Relaxed structures: P63/m Ti3Se4(11-20) on P63mc CdSe(10-10)

2 cells of Ti3Se4(11-20) on 4 of CdSe(10-10), with [0001] along [0001]; the film is strained by +1.4% and −1.2% in the plane and +0.0% along its normal. The learned potential PET-MAD placed the film on the substrate, for up to three pairs of terminations. DFT then relaxed up to 6 Å on each side of the interface, with the rest of the substrate held and the rest of the film rigid, and the same atoms of each slab alone.

The interface (48 Cd, 96 Se and 36 Ti atoms), relaxed in r2SCAN+rVV10:
180
Lattice="0 7.0487 0 -17.3138 0 0 0 0 50.4" pbc="T T F"
Se -15.15 4.154 7.06
Se -10.822 4.154 7.06
Se -6.494 4.154 7.06
Se -2.165 4.154 7.06
Cd -15.146 6.536 7.897
Cd -10.818 6.536 7.897
Cd -6.49 6.536 7.897
Cd -2.161 6.536 7.897
Cd -12.985 3.524 8.409
Cd -8.657 3.524 8.409
Cd -4.328 3.524 8.409
Cd 0 3.524 8.409
Se -12.984 0.805 8.528
Se -8.656 0.805 8.528
Se -4.327 0.805 8.528
Se 0.001 0.805 8.528
Se -12.986 4.354 10.962
Se -8.658 4.354 10.962
Se -4.329 4.354 10.962
Se -0.001 4.354 10.962
Cd -12.985 7.003 11.048
Cd -8.656 7.003 11.048
Cd -4.328 7.003 11.048
Cd 0.001 7.003 11.048
Se -15.15 0.87 12.24
Se -10.821 0.87 12.24
Se -6.493 0.87 12.24
Se -2.164 0.87 12.24
Cd -15.15 3.523 12.24
Cd -10.821 3.523 12.24
Cd -6.493 3.523 12.24
Cd -2.164 3.523 12.24
Se -15.15 4.394 14.739
Se -10.821 4.394 14.739
Se -6.493 4.394 14.739
Se -2.164 4.394 14.739
Cd -15.15 7.047 14.739
Cd -10.821 7.047 14.739
Cd -6.493 7.047 14.739
Cd -2.164 7.047 14.739
Se -12.985 0.87 15.989
Se -8.657 0.87 15.989
Se -4.329 0.87 15.989
Se 0 0.87 15.989
Cd -12.985 3.523 15.989
Cd -8.657 3.523 15.989
Cd -4.329 3.523 15.989
Cd 0 3.523 15.989
Se -12.985 4.394 18.488
Se -8.657 4.394 18.488
Se -4.329 4.394 18.488
Se 0 4.394 18.488
Cd -12.985 7.047 18.488
Cd -8.657 7.047 18.488
Cd -4.329 7.047 18.488
Cd 0 7.047 18.488
Se -15.15 0.87 19.737
Se -10.821 0.87 19.737
Se -6.493 0.87 19.737
Se -2.164 0.87 19.737
Cd -15.15 3.523 19.737
Cd -10.821 3.523 19.737
Cd -6.493 3.523 19.737
Cd -2.164 3.523 19.737
Se -15.15 4.394 22.236
Se -10.821 4.394 22.236
Se -6.493 4.394 22.236
Se -2.164 4.394 22.236
Cd -15.15 7.047 22.236
Cd -10.821 7.047 22.236
Cd -6.493 7.047 22.236
Cd -2.164 7.047 22.236
Cd -12.984 3.404 23.201
Se -12.991 0.829 23.39
Cd -8.627 3.467 23.449
Se -8.63 0.817 23.539
Se -17.304 0.864 23.501
Cd -4.356 3.478 23.521
Cd -0.013 3.529 23.483
Se -4.34 0.815 23.655
Se -13.081 4.386 25.602
Cd -13.091 7.031 25.867
Se -8.498 4.318 25.95
Se -4.52 4.412 26.023
Se -0.103 4.354 26.028
Cd -0.192 7.033 25.994
Cd -8.366 6.968 26.075
Cd -4.348 0.038 26.329
Cd -10.829 3.375 26.488
Cd -15.16 3.174 26.599
Se -10.73 0.774 26.805
Cd -2.38 3.203 26.797
Se -15.221 0.685 27.236
Se -2.121 0.772 27.515
Se -6.58 0.572 27.95
Cd -6.552 4.032 27.909
Se -12.697 2.573 28.728
Se -12.664 5.861 28.707
Ti -11.019 0.671 29.42
Ti -14.149 0.645 29.802
Se -4.228 2.435 29.768
Se -9.296 2.469 29.828
Ti -11.057 4.226 29.839
Se -4.19 5.902 29.786
Se -9.295 5.965 29.902
Ti -14.063 4.249 30.066
Ti -6.661 6.014 30.145
Ti -6.69 2.315 30.18
Se -15.845 2.461 30.511
Se -15.874 5.964 30.523
Se -12.379 0.68 31.632
Ti -4.284 0.652 31.56
Ti -4.281 4.168 31.579
Se -1.649 0.672 31.776
Se -1.653 4.188 31.783
Se -12.371 4.198 31.889
Se -6.795 0.631 32.034
Se -6.779 4.165 31.953
Ti -14.13 2.359 32.414
Ti -14.131 6.036 32.412
Ti -0.078 2.439 32.732
Ti -0.087 5.952 32.734
Se -15.696 0.672 33.484
Se -4.141 2.414 33.487
Se -15.653 4.195 33.472
Se -4.143 5.943 33.486
Ti -2.388 0.664 34.234
Ti -2.382 4.191 34.241
Ti -5.699 0.647 34.602
Ti -5.699 4.172 34.602
Se -12.976 2.418 34.718
Se -12.976 5.942 34.718
Se -0.812 2.438 35.195
Se -0.812 5.963 35.195
Ti -15.463 2.431 35.344
Ti -15.463 5.956 35.344
Se -7.31 2.41 35.457
Se -7.31 5.935 35.457
Se -3.881 0.669 36.426
Se -3.881 4.193 36.426
Ti -13.043 0.644 36.537
Ti -13.043 4.168 36.537
Se -10.375 0.642 36.689
Se -10.375 4.166 36.689
Se -15.528 0.662 37.165
Se -15.528 4.187 37.165
Ti -5.493 2.429 37.283
Ti -5.493 5.954 37.283
Ti -8.828 2.395 37.645
Ti -8.828 5.919 37.645
Se -7.029 0.652 38.403
Se -12.8 2.41 38.437
Se -7.029 4.176 38.403
Se -12.8 5.934 38.437
Ti -11.014 0.647 39.198
Ti -11.014 4.171 39.198
Ti -14.418 0.653 39.5
Se -4.155 2.425 39.528
Ti -14.418 4.177 39.5
Se -4.155 5.95 39.528
Se -16.199 2.415 40.099
Se -9.424 2.408 40.143
Se -16.199 5.939 40.099
Se -9.424 5.933 40.143
Ti -6.661 2.417 40.278
Ti -6.661 5.942 40.278
Ti -4.189 0.662 41.212
Ti -4.189 4.186 41.212
Se -12.693 0.65 41.41
Se -12.693 4.174 41.41
Ti -14.468 2.411 41.913
Ti -14.468 5.936 41.913
Se -6.461 0.654 42.107
Se -6.461 4.178 42.107
Se -1.863 0.652 42.193
Se -1.863 4.176 42.193
Ti -0.01 2.413 42.294
Ti -0.01 5.937 42.294
Se -15.776 0.654 43.416
Se -15.776 4.179 43.416

The strained slab of P63/m Ti3Se4(11-20) alone (48 Se and 36 Ti atoms), relaxed in r2SCAN+rVV10:
84
Lattice="0 7.0487 0 -17.3138 0 0 0 0 28" pbc="T T F"
Se -12.673 2.424 6.492
Se -12.673 5.949 6.492
Ti -11.143 0.662 7.619
Ti -11.143 4.186 7.619
Se -9.316 2.424 7.663
Se -9.316 5.948 7.665
Se -4.721 2.418 7.761
Se -4.72 5.943 7.761
Ti -14.027 0.662 7.912
Ti -14.027 4.187 7.912
Se -15.787 2.425 8.518
Se -15.787 5.949 8.518
Ti -6.966 2.417 8.663
Ti -6.966 5.94 8.663
Ti -4.533 0.656 9.628
Ti -4.533 4.181 9.628
Se -12.337 0.661 9.759
Se -1.749 0.663 9.813
Se -12.337 4.185 9.759
Se -1.749 4.188 9.813
Se -7.024 0.654 10.377
Se -7.024 4.178 10.378
Ti -14.111 2.425 10.45
Ti -14.111 5.949 10.45
Ti -0.125 2.427 10.757
Ti -0.125 5.951 10.757
Se -15.693 0.664 11.506
Se -4.167 2.418 11.519
Se -15.693 4.189 11.506
Se -4.167 5.943 11.519
Ti -2.383 0.666 12.294
Ti -2.383 4.19 12.294
Ti -5.699 0.645 12.658
Ti -5.699 4.17 12.658
Se -12.976 2.416 12.775
Se -12.976 5.94 12.775
Se -0.812 2.436 13.252
Se -0.812 5.961 13.252
Ti -15.463 2.429 13.401
Ti -15.463 5.953 13.401
Se -7.309 2.408 13.513
Se -7.309 5.932 13.513
Se -3.88 0.666 14.482
Se -3.88 4.191 14.482
Ti -13.043 0.642 14.594
Ti -13.043 4.166 14.594
Se -10.374 0.64 14.746
Se -10.374 4.164 14.746
Se -15.528 0.66 15.222
Se -15.528 4.185 15.222
Ti -5.492 2.427 15.34
Ti -5.492 5.952 15.34
Ti -8.828 2.393 15.701
Ti -8.828 5.917 15.701
Se -7.028 0.65 16.46
Se -12.8 2.408 16.493
Se -7.028 4.174 16.46
Se -12.8 5.932 16.493
Ti -11.013 0.645 17.255
Ti -11.013 4.169 17.255
Ti -14.417 0.651 17.557
Se -4.154 2.423 17.584
Ti -14.417 4.175 17.557
Se -4.154 5.948 17.584
Se -16.198 2.413 18.156
Se -9.423 2.406 18.199
Se -16.198 5.937 18.156
Se -9.423 5.93 18.199
Ti -6.66 2.415 18.334
Ti -6.66 5.94 18.334
Ti -4.188 0.66 19.268
Ti -4.188 4.184 19.268
Se -12.693 0.648 19.467
Se -12.693 4.172 19.467
Ti -14.467 2.409 19.97
Ti -14.467 5.934 19.97
Se -6.461 0.652 20.164
Se -6.461 4.176 20.164
Se -1.863 0.65 20.25
Se -1.863 4.174 20.25
Ti -0.009 2.41 20.351
Ti -0.009 5.935 20.351
Se -15.776 0.652 21.473
Se -15.776 4.176 21.473
